Relaxed point defects in Ti4GeSi3 (P21/m)

Each is one defect in a periodic cell, named by the atoms that it adds and removes. Nearby atoms may have rearranged, and its site needn't be the most stable one. Unless it was free, the lattice is the bulk crystal's, which may come from another functional.

Ca in place of one Ti atom (CaGe12Si36Ti47), relaxed in r2SCAN:
96
Lattice="10.0357 0 -0.004 0 10.948 0 10.0258 21.896 13.1292" pbc="T T T"
Si 3.216 0.912 0.291
Si 8.232 0.912 0.278
Si 3.213 4.568 0.282
Si 8.225 4.569 0.274
Si 3.213 8.204 0.282
Si 8.225 8.204 0.274
Ti 5.635 4.569 1.098
Ti 10.643 4.597 1.065
Ti 5.635 8.203 1.098
Ti 10.643 8.175 1.065
Ti 5.659 11.86 1.093
Ti 10.647 11.86 1.072
Ti 3.172 6.386 2.093
Ti 8.182 6.386 2.084
Ti 3.195 10.016 2.066
Ti 8.186 10.021 2.065
Ti 3.195 13.704 2.066
Ti 8.186 13.7 2.065
Ge 10.761 9.981 2.901
Ge 10.761 13.739 2.901
Ge 5.77 6.386 2.977
Ge 10.799 6.386 2.968
Ge 5.808 10.014 2.96
Ge 5.808 13.706 2.96
Si 4.367 11.86 3.535
Si 9.212 11.86 3.545
Si 4.226 8.216 3.597
Si 9.245 8.196 3.569
Si 4.226 15.504 3.597
Si 9.245 15.524 3.569
Ca 11.91 11.86 4.427
Ti 6.873 8.204 4.49
Ti 11.88 8.219 4.497
Ti 6.884 11.86 4.471
Ti 6.873 15.516 4.49
Ti 11.88 15.502 4.497
Ti 4.393 10.032 5.447
Ti 9.375 10.014 5.405
Ti 4.393 13.688 5.447
Ti 9.375 13.707 5.405
Ti 4.365 17.334 5.426
Ti 9.387 17.334 5.418
Si 6.809 13.678 6.288
Si 6.797 17.334 6.293
Si 11.818 17.334 6.299
Si 6.809 20.99 6.288
Si 11.819 13.726 6.363
Si 11.819 20.943 6.363
Si 8.274 11.86 6.835
Si 8.252 15.511 6.845
Si 8.252 19.158 6.845
Si 13.293 11.86 6.902
Si 13.273 15.519 6.865
Si 13.273 19.149 6.865
Ti 10.676 15.539 7.741
Ti 15.703 15.506 7.709
Ti 10.676 19.13 7.741
Ti 15.703 19.163 7.709
Ti 10.68 22.808 7.749
Ti 15.718 22.808 7.728
Ti 8.167 17.334 8.649
Ti 8.171 20.985 8.647
Ti 8.171 24.632 8.647
Ti 13.182 17.334 8.666
Ti 13.192 20.971 8.688
Ti 13.192 24.646 8.688
Si 15.82 17.334 9.534
Si 15.823 20.982 9.545
Si 15.823 24.635 9.545
Si 10.8 17.334 9.564
Si 10.798 20.979 9.551
Si 10.798 24.638 9.551
Ge 9.256 19.159 10.16
Ge 14.287 19.154 10.165
Ge 9.261 22.808 10.16
Ge 14.287 22.808 10.171
Ge 9.256 26.458 10.16
Ge 14.287 26.463 10.165
Ti 11.868 19.162 11.022
Ti 16.881 19.155 11.023
Ti 11.866 22.808 11.026
Ti 16.886 22.808 11.027
Ti 11.868 26.454 11.022
Ti 16.881 26.462 11.023
Ti 9.392 20.981 12.02
Ti 14.412 20.98 12.023
Ti 9.392 24.636 12.02
Ti 14.412 24.637 12.023
Ti 9.39 28.282 12.019
Ti 14.414 28.282 12.019
Si 11.819 24.639 12.83
Si 16.834 24.637 12.825
Si 11.826 28.282 12.81
Si 16.829 28.282 12.826
Si 11.819 31.926 12.83
Si 16.834 31.927 12.825

Ca in place of one Ge atom (CaGe11Si36Ti48), relaxed in r2SCAN:
96
Lattice="10.0357 0 -0.004 0 10.948 0 10.0258 21.896 13.1292" pbc="T T T"
Si 3.241 0.914 0.222
Si 8.254 0.914 0.294
Si 3.237 4.595 0.336
Si 8.261 4.572 0.292
Si 3.237 8.181 0.336
Si 8.261 8.203 0.292
Ti 5.664 4.56 1.105
Ti 10.665 4.586 1.126
Ti 5.664 8.215 1.105
Ti 10.665 8.189 1.126
Ti 5.657 11.862 1.098
Ti 10.682 11.862 1.122
Ti 3.183 6.388 2.129
Ti 8.207 6.388 2.106
Ti 8.22 10.037 2.098
Ti 3.196 10.059 2.098
Ti 3.196 13.665 2.098
Ti 8.22 13.686 2.098
Ge 5.792 6.388 2.966
Ge 10.801 6.388 2.978
Ge 5.807 10.044 2.973
Ge 10.814 10.04 2.971
Ge 5.807 13.68 2.973
Ge 10.814 13.683 2.971
Si 4.261 8.231 3.576
Si 9.268 8.218 3.588
Si 4.264 11.862 3.579
Si 9.279 11.862 3.596
Si 4.261 15.493 3.576
Si 9.268 15.506 3.588
Ti 11.901 8.211 4.448
Ti 11.901 15.513 4.448
Ti 6.891 8.212 4.477
Ti 6.896 11.862 4.494
Ti 11.924 11.862 4.476
Ti 6.891 15.511 4.477
Ti 9.396 10.037 5.42
Ti 4.374 10.063 5.413
Ti 4.374 13.661 5.413
Ti 9.396 13.687 5.42
Ti 4.392 17.336 5.362
Ti 9.374 17.336 5.4
Si 11.793 17.336 6.243
Si 6.808 13.694 6.283
Si 11.838 13.684 6.256
Si 6.806 17.336 6.275
Si 6.808 20.978 6.283
Si 11.838 20.987 6.256
Si 13.287 15.569 6.73
Si 13.287 19.102 6.731
Si 8.264 15.516 6.838
Si 8.264 19.155 6.838
Si 8.26 11.862 6.855
Si 13.295 11.862 6.944
Ti 10.709 15.504 7.7
Ti 15.699 15.525 7.701
Ti 15.699 19.146 7.701
Ti 10.709 19.168 7.7
Ti 10.704 22.81 7.723
Ti 15.726 22.81 7.682
Ti 13.184 20.725 8.495
Ti 13.184 24.894 8.496
Ti 8.18 17.336 8.642
Ti 13.212 17.336 8.607
Ti 8.154 20.957 8.64
Ti 8.154 24.663 8.64
Si 10.83 17.336 9.542
Si 15.838 17.336 9.541
Si 10.824 21.001 9.553
Si 15.764 21.016 9.559
Si 10.824 24.618 9.553
Si 15.764 24.603 9.559
Ge 9.282 19.158 10.144
Ge 9.154 22.81 10.126
Ca 13.688 22.81 10.087
Ge 9.282 26.462 10.144
Ge 14.304 19.15 10.165
Ge 14.304 26.47 10.165
Ti 11.891 19.173 11.045
Ti 16.902 19.159 11.023
Ti 16.819 22.81 11.048
Ti 11.891 26.447 11.045
Ti 16.902 26.461 11.023
Ti 11.482 22.81 11.307
Ti 9.413 20.982 12.018
Ti 9.413 24.637 12.018
Ti 9.417 28.284 12.019
Ti 14.433 28.284 12.034
Ti 14.473 20.867 12.125
Ti 14.473 24.752 12.125
Si 11.829 28.284 12.843
Si 16.856 28.284 12.835
Si 16.878 24.64 12.851
Si 11.836 24.685 12.916
Si 11.836 31.883 12.916
Si 16.878 31.927 12.85

Ca in place of one Si atom (CaGe12Si35Ti48), relaxed in r2SCAN:
96
Lattice="10.0357 0 -0.004 0 10.948 0 10.0258 21.896 13.1292" pbc="T T T"
Si 3.241 4.63 0.163
Si 3.241 8.143 0.163
Si 8.254 0.912 0.299
Si 8.255 4.566 0.286
Si 8.255 8.206 0.286
Si 3.253 0.912 0.395
Ti 5.647 4.573 1.102
Ti 10.695 4.555 1.091
Ti 5.647 8.2 1.102
Ti 10.695 8.217 1.091
Ti 5.685 11.86 1.077
Ti 10.688 11.86 1.11
Ti 3.175 9.75 1.927
Ti 3.175 13.97 1.927
Ti 3.204 6.386 2.058
Ti 8.21 6.386 2.094
Ti 8.179 10.01 2.095
Ti 8.179 13.711 2.095
Ge 5.799 6.386 2.976
Ge 10.831 6.386 2.969
Ge 5.724 10.068 2.999
Ge 10.831 10.051 2.977
Ge 5.724 13.652 2.999
Ge 10.831 13.669 2.977
Ca 3.627 11.86 3.528
Si 4.271 8.205 3.599
Si 9.283 8.209 3.571
Si 9.169 11.86 3.556
Si 4.271 15.516 3.599
Si 9.283 15.512 3.571
Ti 6.894 8.212 4.474
Ti 11.924 8.224 4.493
Ti 6.839 11.86 4.501
Ti 6.894 15.509 4.474
Ti 11.924 15.497 4.493
Ti 11.459 11.86 4.782
Ti 9.391 10.033 5.412
Ti 9.391 13.688 5.412
Ti 4.382 17.334 5.433
Ti 9.4 17.334 5.411
Ti 4.428 9.896 5.556
Ti 4.428 13.825 5.556
Si 6.836 13.69 6.302
Si 6.813 17.334 6.282
Si 11.815 17.334 6.287
Si 6.836 20.979 6.302
Si 11.824 13.743 6.366
Si 11.824 20.926 6.366
Si 8.259 11.86 6.847
Si 13.276 11.86 6.774
Si 8.266 15.521 6.846
Si 8.266 19.148 6.846
Si 13.271 15.55 6.894
Si 13.271 19.119 6.894
Ti 10.673 15.538 7.733
Ti 15.71 15.509 7.699
Ti 10.673 19.131 7.733
Ti 15.71 19.16 7.699
Ti 10.689 22.808 7.726
Ti 15.702 22.808 7.693
Ti 8.189 20.985 8.645
Ti 13.199 21.004 8.644
Ti 8.189 24.632 8.645
Ti 13.199 24.613 8.644
Ti 8.173 17.334 8.656
Ti 13.179 17.334 8.682
Si 15.821 17.334 9.531
Si 10.809 20.986 9.537
Si 15.84 20.991 9.535
Si 10.809 24.631 9.537
Si 15.84 24.626 9.535
Si 10.79 17.334 9.552
Ge 14.294 19.18 10.136
Ge 14.296 22.808 10.144
Ge 14.294 26.437 10.136
Ge 9.262 19.166 10.158
Ge 9.276 22.808 10.166
Ge 9.262 26.451 10.158
Ti 11.869 19.159 10.991
Ti 16.893 19.157 11.022
Ti 11.889 22.808 11.021
Ti 16.9 22.808 11.036
Ti 11.869 26.458 10.991
Ti 16.893 26.459 11.022
Ti 9.41 20.984 12.025
Ti 14.423 21.008 12.01
Ti 9.41 24.633 12.025
Ti 14.423 24.609 12.01
Ti 9.379 28.282 12.002
Ti 14.445 28.282 11.951
Si 11.848 24.632 12.806
Si 16.852 24.641 12.832
Si 11.789 28.282 12.786
Si 16.847 28.282 12.828
Si 11.848 31.933 12.806
Si 16.852 31.924 12.832

Ru in place of one Ti atom (Ge12RuSi36Ti47), relaxed in r2SCAN:
96
Lattice="10.0357 0 -0.004 0 10.948 0 10.0258 21.896 13.1292" pbc="T T T"
Si 3.207 0.912 0.285
Si 8.23 0.912 0.289
Si 3.219 4.564 0.283
Si 8.235 4.556 0.296
Si 3.219 8.208 0.283
Si 8.235 8.217 0.296
Ti 5.638 4.555 1.109
Ti 10.662 4.553 1.1
Ti 5.638 8.218 1.109
Ti 10.662 8.219 1.1
Ti 5.63 11.86 1.102
Ti 10.649 11.86 1.063
Ti 3.185 6.386 2.092
Ti 8.197 6.386 2.102
Ti 3.183 10.034 2.082
Ti 8.217 10.055 2.113
Ti 3.183 13.686 2.082
Ti 8.217 13.666 2.113
Ge 5.786 6.386 2.971
Ge 10.81 6.386 2.961
Ge 5.776 10.056 2.974
Ge 10.835 10.073 3.007
Ge 10.835 13.647 3.007
Ge 5.776 13.664 2.974
Si 4.246 8.212 3.583
Si 9.281 8.219 3.58
Si 4.162 11.86 3.646
Si 9.271 11.86 3.615
Si 4.246 15.509 3.583
Si 9.281 15.502 3.58
Ti 6.885 8.223 4.469
Ti 11.909 8.203 4.471
Ti 6.873 11.86 4.487
Ti 6.885 15.498 4.469
Ti 11.909 15.518 4.471
Ru 11.963 11.86 4.656
Ti 4.386 10.008 5.43
Ti 9.381 10.026 5.425
Ti 4.386 13.712 5.43
Ti 9.381 13.695 5.425
Ti 4.364 17.334 5.414
Ti 9.39 17.334 5.41
Si 6.804 13.689 6.288
Si 11.827 13.688 6.261
Si 6.794 17.334 6.271
Si 11.812 17.334 6.28
Si 6.804 20.98 6.288
Si 11.827 20.981 6.261
Si 8.247 11.86 6.847
Si 13.281 11.86 6.832
Si 8.249 15.516 6.842
Si 13.258 15.513 6.834
Si 8.249 19.152 6.842
Si 13.258 19.156 6.834
Ti 10.675 15.504 7.7
Ti 15.685 15.511 7.696
Ti 10.675 19.164 7.7
Ti 15.685 19.158 7.696
Ti 10.672 22.808 7.691
Ti 15.698 22.808 7.699
Ti 8.167 17.334 8.644
Ti 13.179 17.334 8.643
Ti 8.164 20.982 8.646
Ti 13.173 20.993 8.624
Ti 8.164 24.634 8.646
Ti 13.173 24.624 8.624
Si 10.793 17.334 9.535
Si 15.814 17.334 9.534
Si 10.791 20.987 9.53
Si 15.812 20.984 9.531
Si 10.791 24.63 9.53
Si 15.812 24.633 9.531
Ge 14.273 19.161 10.149
Ge 14.272 22.808 10.145
Ge 14.273 26.456 10.149
Ge 9.256 19.159 10.159
Ge 9.248 22.808 10.158
Ge 9.256 26.458 10.159
Ti 11.864 19.158 11.022
Ti 16.878 19.16 11.027
Ti 11.859 22.808 11.017
Ti 16.873 22.808 11.027
Ti 11.864 26.459 11.022
Ti 16.878 26.456 11.027
Ti 9.398 20.988 12.026
Ti 14.415 20.986 12.021
Ti 9.398 24.628 12.026
Ti 14.415 24.63 12.021
Ti 9.394 28.282 12.029
Ti 14.417 28.282 12.016
Si 11.823 24.638 12.822
Si 16.836 24.631 12.838
Si 11.815 28.282 12.837
Si 16.837 28.282 12.839
Si 11.823 31.927 12.822
Si 16.836 31.934 12.838

Ru in place of one Ge atom (Ge11RuSi36Ti48), relaxed in r2SCAN:
96
Lattice="10.0357 0 -0.004 0 10.948 0 10.0258 21.896 13.1292" pbc="T T T"
Si 3.237 0.914 0.282
Si 8.248 0.914 0.292
Si 3.231 4.554 0.289
Si 8.244 4.564 0.294
Si 3.231 8.222 0.289
Si 8.244 8.212 0.294
Ti 5.645 4.558 1.115
Ti 10.67 4.564 1.105
Ti 5.645 8.217 1.116
Ti 10.67 8.211 1.105
Ti 5.655 11.862 1.126
Ti 10.667 11.862 1.104
Ti 3.183 6.388 2.102
Ti 8.202 6.388 2.1
Ti 3.185 10.043 2.105
Ti 8.2 10.04 2.101
Ti 3.185 13.68 2.105
Ti 8.2 13.683 2.101
Ge 5.782 6.388 2.971
Ge 10.806 6.388 2.971
Ge 5.786 10.036 2.98
Ge 10.806 10.039 2.968
Ge 5.786 13.687 2.98
Ge 10.806 13.684 2.968
Si 4.244 8.215 3.591
Si 9.265 8.213 3.587
Si 4.249 11.862 3.597
Si 9.262 11.862 3.594
Si 4.244 15.508 3.591
Si 9.265 15.511 3.587
Ti 6.88 8.207 4.48
Ti 11.895 8.216 4.48
Ti 6.878 11.862 4.485
Ti 11.901 11.862 4.481
Ti 6.88 15.516 4.48
Ti 11.895 15.507 4.48
Ti 4.367 10.045 5.429
Ti 9.393 10.035 5.417
Ti 4.367 13.679 5.43
Ti 9.393 13.688 5.417
Ti 4.369 17.336 5.409
Ti 9.384 17.336 5.415
Si 6.8 13.693 6.281
Si 11.82 13.68 6.289
Si 6.793 17.336 6.285
Si 11.812 17.336 6.276
Si 6.8 20.978 6.281
Si 11.82 20.992 6.289
Si 8.253 11.862 6.844
Si 8.245 15.512 6.844
Si 13.264 15.517 6.838
Si 8.245 19.159 6.844
Si 13.264 19.154 6.838
Si 13.265 11.862 6.887
Ti 10.673 15.515 7.698
Ti 15.69 15.52 7.71
Ti 10.673 19.156 7.698
Ti 15.69 19.152 7.71
Ti 10.672 22.81 7.702
Ti 15.723 22.81 7.701
Ti 8.166 17.336 8.646
Ti 13.181 17.336 8.646
Ti 8.159 20.986 8.649
Ti 8.158 24.634 8.649
Ti 13.194 20.948 8.677
Ti 13.194 24.671 8.677
Si 10.8 17.336 9.538
Si 15.822 17.336 9.545
Si 10.787 20.978 9.538
Si 10.787 24.642 9.538
Si 15.791 20.999 9.556
Si 15.791 24.621 9.556
Ru 14.248 22.81 10.044
Ge 14.285 19.131 10.163
Ge 9.254 19.155 10.16
Ge 9.259 22.81 10.151
Ge 9.254 26.464 10.16
Ge 14.285 26.489 10.163
Ti 11.867 19.154 11.035
Ti 16.88 19.161 11.034
Ti 11.959 22.81 10.965
Ti 16.877 22.81 11.026
Ti 11.867 26.465 11.035
Ti 16.88 26.459 11.034
Ti 9.399 20.982 12.029
Ti 14.427 21.017 11.966
Ti 9.399 24.638 12.029
Ti 14.427 24.602 11.966
Ti 9.408 28.284 12.03
Ti 14.426 28.284 12.028
Si 11.828 24.633 12.836
Si 16.846 24.633 12.836
Si 11.835 28.284 12.848
Si 16.841 28.284 12.842
Si 11.829 31.935 12.836
Si 16.846 31.935 12.836

Ru in place of one Si atom (Ge12RuSi35Ti48), relaxed in r2SCAN:
96
Lattice="10.0357 0 -0.004 0 10.948 0 10.0258 21.896 13.1292" pbc="T T T"
Si 8.245 0.912 0.288
Si 3.218 4.576 0.275
Si 8.238 4.564 0.287
Si 3.218 8.197 0.275
Si 8.238 8.209 0.287
Si 3.224 0.912 0.359
Ti 5.639 4.576 1.104
Ti 10.659 4.567 1.092
Ti 5.639 8.197 1.104
Ti 10.659 8.206 1.092
Ti 5.678 11.86 1.108
Ti 10.656 11.86 1.099
Ti 3.179 6.386 2.097
Ti 8.199 6.386 2.095
Ti 3.181 9.957 2.118
Ti 8.193 10.032 2.095
Ti 8.193 13.689 2.095
Ti 3.181 13.764 2.118
Ge 5.791 6.386 2.977
Ge 10.804 6.386 2.968
Ge 5.778 10.026 2.981
Ge 10.789 10.029 2.97
Ge 5.778 13.695 2.981
Ge 10.789 13.691 2.97
Ru 4.162 11.86 3.47
Si 4.254 8.18 3.6
Si 9.259 8.205 3.589
Si 9.251 11.86 3.574
Si 4.254 15.541 3.6
Si 9.259 15.515 3.589
Ti 11.954 11.86 4.437
Ti 6.879 8.207 4.488
Ti 11.9 8.202 4.49
Ti 6.865 11.86 4.469
Ti 6.879 15.514 4.488
Ti 11.9 15.518 4.49
Ti 4.372 10.045 5.387
Ti 9.381 10.033 5.422
Ti 4.372 13.675 5.387
Ti 9.381 13.688 5.422
Ti 4.373 17.334 5.43
Ti 9.391 17.334 5.425
Si 6.799 13.683 6.282
Si 11.818 13.688 6.289
Si 6.796 17.334 6.294
Si 11.823 17.334 6.296
Si 6.799 20.986 6.282
Si 11.818 20.981 6.289
Si 8.25 11.86 6.841
Si 13.274 11.86 6.832
Si 8.249 15.51 6.846
Si 13.27 15.505 6.847
Si 8.249 19.159 6.846
Si 13.27 19.164 6.847
Ti 10.679 15.512 7.712
Ti 15.695 15.505 7.714
Ti 10.679 19.156 7.712
Ti 15.695 19.164 7.714
Ti 10.675 22.808 7.709
Ti 15.698 22.808 7.722
Ti 8.168 17.334 8.647
Ti 8.164 20.988 8.646
Ti 13.185 20.992 8.649
Ti 8.164 24.629 8.646
Ti 13.185 24.625 8.649
Ti 13.184 17.334 8.651
Si 10.799 17.334 9.541
Si 15.813 17.334 9.535
Si 10.8 20.987 9.538
Si 15.816 20.985 9.543
Si 10.8 24.63 9.538
Si 15.816 24.631 9.543
Ge 9.258 19.161 10.155
Ge 14.276 19.164 10.156
Ge 9.256 22.808 10.162
Ge 14.277 22.808 10.164
Ge 9.258 26.456 10.155
Ge 14.276 26.452 10.156
Ti 11.86 19.164 11.023
Ti 16.881 19.156 11.022
Ti 11.866 22.808 11.03
Ti 16.879 22.808 11.03
Ti 11.86 26.452 11.023
Ti 16.881 26.461 11.022
Ti 9.405 20.982 12.023
Ti 14.414 20.992 12.031
Ti 9.405 24.634 12.023
Ti 14.414 24.624 12.031
Ti 9.393 28.282 12.015
Ti 14.419 28.282 12.004
Si 11.828 24.626 12.843
Si 16.841 24.64 12.831
Si 11.813 28.282 12.822
Si 16.837 28.282 12.829
Si 11.828 31.939 12.843
Si 16.841 31.925 12.831

Hf in place of one Ti atom (Ge12HfSi36Ti47), relaxed in r2SCAN:
96
Lattice="10.0357 0 -0.004 0 10.948 0 10.0258 21.896 13.1292" pbc="T T T"
Si 3.223 0.914 0.293
Si 8.24 0.913 0.295
Si 3.225 4.563 0.295
Si 8.239 4.565 0.294
Si 3.225 8.212 0.295
Si 8.239 8.21 0.294
Ti 5.648 4.565 1.103
Ti 10.665 4.562 1.102
Ti 5.648 8.211 1.103
Ti 10.664 8.214 1.103
Ti 5.646 11.862 1.105
Ti 10.666 11.862 1.104
Ti 3.181 6.388 2.101
Ti 8.198 6.388 2.099
Ti 3.182 10.036 2.1
Ti 8.2 10.036 2.099
Ti 3.182 13.687 2.1
Ti 8.2 13.687 2.099
Ge 5.789 6.388 2.969
Ge 10.8 6.388 2.961
Ge 5.789 10.035 2.968
Ge 10.805 10.035 2.97
Ge 5.789 13.688 2.968
Ge 10.805 13.688 2.97
Si 4.251 8.21 3.581
Si 9.265 8.211 3.585
Si 4.249 11.862 3.585
Si 9.263 11.862 3.586
Si 4.251 15.514 3.581
Si 9.265 15.512 3.585
Ti 6.883 8.209 4.479
Ti 11.906 8.197 4.465
Ti 6.875 11.862 4.478
Ti 11.903 11.862 4.469
Ti 6.883 15.515 4.479
Ti 11.906 15.527 4.465
Ti 4.377 10.027 5.409
Ti 9.385 10.033 5.414
Ti 4.377 13.696 5.409
Ti 9.385 13.691 5.415
Ti 4.373 17.336 5.415
Ti 9.389 17.336 5.418
Si 11.844 13.714 6.242
Si 11.844 20.958 6.242
Si 6.791 13.697 6.281
Si 6.803 17.336 6.284
Si 11.817 17.336 6.283
Si 6.791 20.974 6.281
Si 8.199 11.862 6.823
Si 13.293 11.862 6.819
Si 8.253 15.512 6.845
Si 13.278 15.52 6.839
Si 8.253 19.16 6.845
Si 13.279 19.151 6.839
Ti 10.685 15.503 7.709
Ti 15.701 15.516 7.709
Ti 10.685 19.17 7.71
Ti 15.701 19.156 7.709
Hf 10.671 22.811 7.706
Ti 15.696 22.81 7.704
Ti 8.166 17.335 8.646
Ti 13.186 17.336 8.647
Ti 13.184 20.982 8.637
Ti 13.185 24.638 8.637
Ti 8.163 20.986 8.651
Ti 8.163 24.634 8.651
Si 10.801 17.336 9.539
Si 15.82 17.336 9.543
Si 15.818 20.986 9.539
Si 15.818 24.634 9.539
Si 10.807 20.957 9.591
Si 10.807 24.663 9.591
Ge 9.253 19.153 10.163
Ge 14.277 19.161 10.155
Ge 9.247 22.81 10.186
Ge 14.273 22.81 10.152
Ge 9.253 26.466 10.163
Ge 14.277 26.458 10.155
Ti 11.87 19.145 11.041
Ti 16.88 19.161 11.031
Ti 11.866 22.81 11.039
Ti 16.875 22.81 11.035
Ti 11.87 26.475 11.041
Ti 16.88 26.458 11.031
Ti 9.398 20.978 12.036
Ti 14.417 20.985 12.023
Ti 9.398 24.641 12.037
Ti 14.417 24.634 12.024
Ti 9.402 28.283 12.031
Ti 14.417 28.284 12.024
Si 11.825 24.636 12.842
Si 16.84 24.635 12.839
Si 11.823 28.284 12.849
Si 16.841 28.284 12.836
Si 11.824 31.931 12.842
Si 16.84 31.932 12.839

Hf in place of one Ge atom (Ge11HfSi36Ti48, net moment 1.3 μB), relaxed in r2SCAN:
96
Lattice="10.0357 0 -0.004 0 10.948 0 10.0258 21.896 13.1292" pbc="T T T"
Si 3.228 0.914 0.23
Si 8.243 0.914 0.285
Si 3.235 4.571 0.314
Si 8.25 4.565 0.293
Si 3.236 8.205 0.314
Si 8.25 8.211 0.293
Ti 5.657 4.558 1.11
Ti 10.663 4.583 1.124
Ti 5.658 8.217 1.11
Ti 10.663 8.193 1.124
Ti 5.648 11.862 1.101
Ti 10.668 11.862 1.123
Ti 3.186 6.388 2.116
Ti 8.205 6.388 2.103
Ti 8.21 10.043 2.097
Ti 3.192 10.059 2.095
Ti 3.192 13.665 2.095
Ti 8.21 13.681 2.097
Ge 5.791 6.388 2.964
Ge 10.805 6.388 2.979
Ge 5.799 10.046 2.973
Ge 10.814 10.044 2.974
Ge 5.799 13.678 2.973
Ge 10.814 13.679 2.974
Si 4.256 8.231 3.578
Si 9.267 8.22 3.586
Si 4.255 11.862 3.592
Si 9.276 11.862 3.597
Si 4.256 15.493 3.578
Si 9.267 15.504 3.586
Ti 6.886 8.212 4.475
Ti 11.898 8.217 4.456
Ti 6.892 11.862 4.493
Ti 11.92 11.862 4.495
Ti 6.886 15.512 4.475
Ti 11.898 15.506 4.456
Ti 9.403 10.037 5.424
Ti 4.374 10.065 5.427
Ti 4.374 13.659 5.426
Ti 9.403 13.686 5.424
Ti 4.392 17.336 5.365
Ti 9.377 17.336 5.398
Si 11.796 17.336 6.247
Si 6.81 13.695 6.285
Si 11.846 13.679 6.282
Si 6.807 17.336 6.271
Si 6.81 20.977 6.285
Si 11.846 20.992 6.282
Si 13.285 15.565 6.745
Si 13.285 19.107 6.745
Si 8.261 15.514 6.836
Si 8.261 19.157 6.837
Si 8.273 11.862 6.862
Si 13.311 11.862 7.024
Ti 10.695 15.51 7.7
Ti 15.701 15.534 7.701
Ti 15.701 19.137 7.701
Ti 10.695 19.162 7.7
Ti 10.715 22.81 7.749
Ti 15.75 22.81 7.713
Ti 8.185 17.336 8.636
Ti 13.205 17.336 8.608
Ti 13.183 20.698 8.568
Ti 8.153 20.96 8.649
Ti 8.153 24.66 8.649
Ti 13.183 24.922 8.568
Si 10.823 17.336 9.537
Si 15.854 17.336 9.542
Si 10.812 20.985 9.562
Si 15.761 21.002 9.566
Si 10.812 24.634 9.562
Si 15.761 24.618 9.567
Hf 13.878 22.81 9.924
Ge 9.189 22.81 10.133
Ge 14.315 19.105 10.18
Ge 9.273 19.154 10.15
Ge 9.273 26.466 10.15
Ge 14.315 26.514 10.18
Ti 11.881 19.152 11.046
Ti 16.899 19.158 11.029
Ti 16.825 22.81 11.02
Ti 11.881 26.468 11.046
Ti 16.899 26.462 11.029
Ti 11.603 22.81 11.229
Ti 14.431 20.946 12.015
Ti 9.401 20.978 12.02
Ti 9.401 24.641 12.02
Ti 14.431 24.674 12.015
Ti 9.416 28.284 12.03
Ti 14.436 28.284 12.05
Si 16.849 24.636 12.833
Si 16.853 28.284 12.84
Si 16.849 31.932 12.833
Si 11.817 24.675 12.899
Si 11.835 28.284 12.855
Si 11.817 31.893 12.899

Hf in place of one Si atom (Ge12HfSi35Ti48, net moment 1.6 μB), relaxed in r2SCAN:
96
Lattice="10.0357 0 -0.004 0 10.948 0 10.0258 21.896 13.1292" pbc="T T T"
Si 3.238 4.624 0.184
Si 3.238 8.151 0.184
Si 8.267 0.914 0.303
Si 8.254 4.567 0.282
Si 8.254 8.208 0.282
Si 3.272 0.914 0.478
Ti 5.651 4.585 1.099
Ti 10.682 4.563 1.091
Ti 5.651 8.191 1.099
Ti 10.682 8.212 1.091
Ti 5.709 11.862 1.11
Ti 10.697 11.862 1.137
Ti 3.177 9.739 1.999
Ti 3.177 13.985 1.999
Ti 3.204 6.388 2.063
Ti 8.216 6.388 2.087
Ti 8.187 10.011 2.097
Ti 8.187 13.712 2.097
Ge 5.815 6.388 2.975
Ge 10.828 6.388 2.965
Ge 5.744 10.046 2.999
Ge 10.819 10.036 2.984
Ge 5.744 13.678 2.999
Ge 10.819 13.688 2.984
Hf 3.819 11.862 3.416
Si 4.283 8.168 3.613
Si 9.277 8.205 3.576
Si 9.2 11.862 3.558
Si 9.277 15.519 3.576
Si 4.283 15.556 3.613
Ti 6.896 8.207 4.483
Ti 11.918 8.206 4.494
Ti 6.847 11.862 4.477
Ti 6.896 15.516 4.483
Ti 11.918 15.517 4.494
Ti 11.57 11.862 4.703
Ti 9.383 10.027 5.413
Ti 9.383 13.696 5.413
Ti 4.386 17.336 5.446
Ti 9.4 17.336 5.421
Ti 4.391 9.956 5.461
Ti 4.392 13.768 5.462
Si 6.813 13.688 6.287
Si 11.808 13.735 6.35
Si 6.812 17.336 6.291
Si 11.821 17.336 6.297
Si 11.808 20.936 6.349
Si 6.813 20.984 6.287
Si 8.255 11.862 6.839
Si 13.271 11.862 6.773
Si 8.258 15.515 6.849
Si 8.258 19.156 6.849
Si 13.271 15.53 6.876
Si 13.271 19.141 6.876
Ti 10.674 15.535 7.732
Ti 15.706 15.507 7.707
Ti 10.674 19.136 7.732
Ti 15.706 19.164 7.707
Ti 10.683 22.81 7.728
Ti 15.697 22.81 7.699
Ti 8.18 20.991 8.645
Ti 13.197 21.008 8.639
Ti 8.18 24.629 8.645
Ti 13.197 24.612 8.639
Ti 8.172 17.336 8.654
Ti 13.184 17.336 8.671
Si 15.821 17.336 9.531
Si 10.81 20.991 9.54
Si 15.833 20.994 9.537
Si 10.81 24.629 9.54
Si 15.833 24.625 9.537
Si 10.797 17.336 9.554
Ge 14.29 19.182 10.141
Ge 14.29 26.437 10.141
Ge 9.262 19.169 10.157
Ge 9.273 22.81 10.167
Ge 14.288 22.81 10.159
Ge 9.262 26.451 10.157
Ti 11.868 19.168 11.001
Ti 16.889 19.161 11.02
Ti 11.884 22.81 11.035
Ti 16.897 22.81 11.037
Ti 11.868 26.452 11.001
Ti 16.889 26.459 11.02
Ti 9.42 20.985 12.029
Ti 14.425 21.01 12.026
Ti 9.42 24.635 12.029
Ti 14.425 24.61 12.026
Ti 9.386 28.284 12.001
Ti 14.444 28.284 11.957
Si 11.857 24.625 12.832
Si 16.855 24.642 12.835
Si 11.797 28.284 12.792
Si 16.851 28.284 12.821
Si 11.857 31.942 12.832
Si 16.855 31.925 12.835
